Relaxed surfaces of ScSbO4 (P2/c)

Miller indices refer to the conventional cell with roughly a = 4.7 Å, b = 5.7 Å, c = 5.2 Å, beta = 91.0°. A slab's termination, or an adsorbate's site, needn't be the most stable one. Unless it was free, the lattice is the bulk crystal's, which may come from another functional.

A (11-1) slab (32 O, 8 Sb and 8 Sc atoms), relaxed in r2SCAN+rVV10:
48
Lattice="6.8681 0 0 -3.1497 6.6824 0 0 0 26.3353" pbc="T T F"
O -0.581 4.908 7.545
O 2.208 4.764 7.689
O 4.477 2.663 7.87
O 0.519 2.221 8.41
Sc 2.59 2.886 8.387
O 2.702 0.653 8.519
Sb 0.889 5.901 8.472
Sb -0.963 3.46 8.807
Sc 0.701 0.174 8.929
O 5.492 0.226 9.321
O 4.514 4.857 9.609
O 0.398 4.645 9.904
O 2.685 2.907 10.473
O 5.449 2.742 10.669
O 0.827 0.741 10.879
Sc 5.639 0.769 11.37
Sb 4.092 4.106 11.384
O 3.626 0.322 11.531
O 2.669 5.369 11.744
Sb 2.232 1.595 11.915
Sc 0.655 4.903 11.937
O -1.368 4.944 12.39
O 0.834 2.91 12.626
O 3.604 2.786 12.834
O 5.845 0.964 13.501
O 1.747 0.84 13.71
O 0.799 5.488 13.945
Sb 0.349 2.156 14.42
Sc -1.224 5.53 14.398
O 3.631 5.064 14.591
O -1.045 3.429 14.804
Sc 3.81 2.982 14.965
Sb 2.207 6.327 14.952
O 1.754 3.009 15.456
O 4 1.008 15.666
O -0.104 0.843 15.863
O -0.967 5.787 16.432
O 1.785 5.576 16.726
O 3.957 3.524 17.015
Sc 1.88 3.576 17.407
Sb 3.544 0.29 17.528
O -0.121 3.097 17.816
Sc -0.009 0.864 17.949
O 2.062 1.529 17.925
Sb -1.458 4.532 17.863
O 4.973 1.088 18.465
O 4.092 5.669 18.647
O 0.012 5.524 18.79

A (010) slab (16 O, 4 Sb and 4 Sc atoms), relaxed in r2SCAN+rVV10:
24
Lattice="4.7718 0 0 -0.2384 5.1594 0 0 0 24.8874" pbc="T T F"
O 3.478 2.86 7.449
O 0.936 4.879 7.449
Sc 2.326 1.29 7.945
Sb -0.179 3.87 8.628
O 3.664 0.306 9.073
O 0.988 2.273 9.073
O 3.599 2.905 10.204
O 0.815 4.834 10.204
Sb -0.06 1.29 10.574
Sc 2.207 3.87 11.49
O 3.488 0.475 11.813
O 1.165 2.104 11.813
O 3.368 3.055 13.075
O 1.046 4.684 13.075
Sc 2.326 1.29 13.397
Sb -0.179 3.87 14.313
O 3.718 0.326 14.683
O 0.935 2.254 14.683
O 3.545 2.886 15.814
O 0.869 4.853 15.814
Sb -0.06 1.29 16.259
Sc 2.207 3.87 16.942
O 3.598 0.281 17.438
O 1.055 2.299 17.438

A (10-1) slab (24 O, 6 Sb and 6 Sc atoms), relaxed in r2SCAN+rVV10:
36
Lattice="5.6396 0 0 0 6.8681 0 0 0 24.6232" pbc="T T F"
O 2.212 3.99 7.318
O 5.405 4.417 7.794
O 5.101 1.562 7.91
O 2.146 1.143 8.018
Sb 0.957 2.719 7.995
Sc 1.721 5.858 7.993
O 3.404 5.957 9.118
Sc 3.787 1.158 9.396
Sb 4.718 4.607 9.626
O 0.523 6.097 9.564
O 3.478 3.161 9.929
O 0.65 3.273 9.874
O 2.207 1.01 10.978
O 5.044 1.014 11.26
Sc 1.968 2.994 11.45
O 4.992 5.145 11.534
Sb 0.918 6.52 11.461
O 2.136 5.064 11.776
O 3.503 2.941 12.847
O 0.647 2.861 13.089
Sb 4.722 1.486 13.163
Sc 3.672 5.011 13.173
O 0.595 0.123 13.363
O 3.433 0.127 13.645
O 4.99 4.732 14.749
O 2.161 4.845 14.694
Sb 0.922 3.398 14.998
O 5.116 1.909 15.059
Sc 1.852 6.848 15.227
O 2.235 2.048 15.506
Sc 3.918 2.147 16.63
Sb 4.683 5.286 16.628
O 3.494 6.863 16.605
O 0.539 6.443 16.713
O 0.235 3.589 16.829
O 3.427 4.015 17.305

A (110) slab (24 O, 6 Sb and 6 Sc atoms), relaxed in r2SCAN+rVV10:
36
Lattice="5.1649 0 0 0.2203 7.3842 0 0 0 24.9707" pbc="T T F"
O 1.267 5.226 7.012
O 1.766 1.791 7.11
Sc 1.731 7.17 7.672
Sb 1.229 3.491 7.771
O 4.624 3.034 8.155
O 3.448 6.615 8.282
O 0.462 0.146 9.418
O 2.176 3.83 9.4
Sc 3.96 3.001 10.029
Sb 4.115 6.687 10.059
O 2.995 1.131 10.235
O 4.859 4.925 10.235
O 0.523 2.438 11.073
O 2.433 6.241 11.076
Sb 1.325 0.698 11.24
Sc 1.385 4.382 11.295
O 5.024 7.169 11.819
O 3.1 3.471 11.962
O 2.065 0.836 13.009
O 0.361 4.523 13.152
Sb 3.84 3.609 13.73
Sc 4 7.309 13.676
O 4.642 1.869 13.897
O 2.952 5.451 13.895
O 2.17 3.176 14.735
O 0.526 6.767 14.736
Sc 1.205 1.306 14.941
Sb 1.27 5.005 14.911
O 2.989 0.477 15.571
O 4.703 4.161 15.553
O 1.937 5.076 16.689
O 0.541 1.273 16.815
Sb 3.936 0.816 17.2
Sc 3.654 4.521 17.299
O 3.398 2.516 17.861
O 4.118 6.465 17.958

A (11-1) slab (48 O, 12 Sb and 12 Sc atoms), relaxed in r2SCAN+rVV10 with the first 24 atoms held:
72
Lattice="6.8681 0 0 -3.1497 6.6824 0 0 0 32.3857" pbc="T T F"
O 5.848 0.97 13.5
O 1.742 0.831 13.719
O 0.805 5.485 13.949
Sb 0.361 2.173 14.419
Sc -1.214 5.519 14.422
O 3.636 5.076 14.592
O -1.055 3.433 14.769
Sc 3.795 2.991 14.939
Sb 2.22 6.337 14.942
O 1.776 3.025 15.411
O 3.988 0.997 15.641
O -0.117 0.858 15.86
O -1.021 5.729 16.526
O 1.742 5.59 16.744
O 3.954 3.562 16.974
Sb 3.511 0.25 17.444
Sc 1.936 3.596 17.447
O -0.083 3.153 17.617
O 2.095 1.51 17.794
Sc 0.077 1.068 17.964
Sb -1.498 4.414 17.967
O 4.926 1.102 18.437
O 3.988 5.756 18.667
O -0.117 5.617 18.885
O -0.583 4.907 7.547
O 2.211 4.766 7.693
O 4.475 2.663 7.872
O 0.517 2.219 8.411
Sc 2.589 2.884 8.391
O 2.701 0.652 8.521
Sb 0.888 5.9 8.474
Sb -0.965 3.459 8.809
Sc 0.698 0.171 8.926
O 5.491 0.227 9.323
O 4.514 4.856 9.612
O 0.397 4.644 9.905
O 2.688 2.901 10.474
O 5.451 2.744 10.673
O 0.826 0.734 10.877
Sc 5.64 0.77 11.372
Sb 4.093 4.107 11.386
O 3.627 0.318 11.534
O 2.666 5.367 11.747
Sb 2.229 1.586 11.917
Sc 0.651 4.9 11.936
O -1.372 4.95 12.402
O 0.833 2.904 12.611
O 3.602 2.784 12.83
O 2.128 3.803 19.556
O 4.897 3.683 19.775
O 0.234 1.637 19.984
Sc 5.08 1.686 20.449
Sb 3.502 5.001 20.469
O 3.065 1.22 20.639
O 2.104 6.269 20.851
Sb 1.638 2.48 21
Sc 0.09 5.817 21.013
O -1.964 5.852 21.509
O 0.28 3.842 21.713
O 3.043 3.685 21.912
O 5.334 1.943 22.48
O 1.216 1.731 22.774
O 0.239 6.36 23.062
Sc -1.835 6.415 23.46
Sb -0.173 3.128 23.576
Sb 4.842 0.687 23.912
O 3.03 5.935 23.865
Sc 3.142 3.703 23.995
O -1.654 4.368 23.975
O 1.256 3.924 24.514
O 3.52 1.821 24.693
O -0.554 1.68 24.838
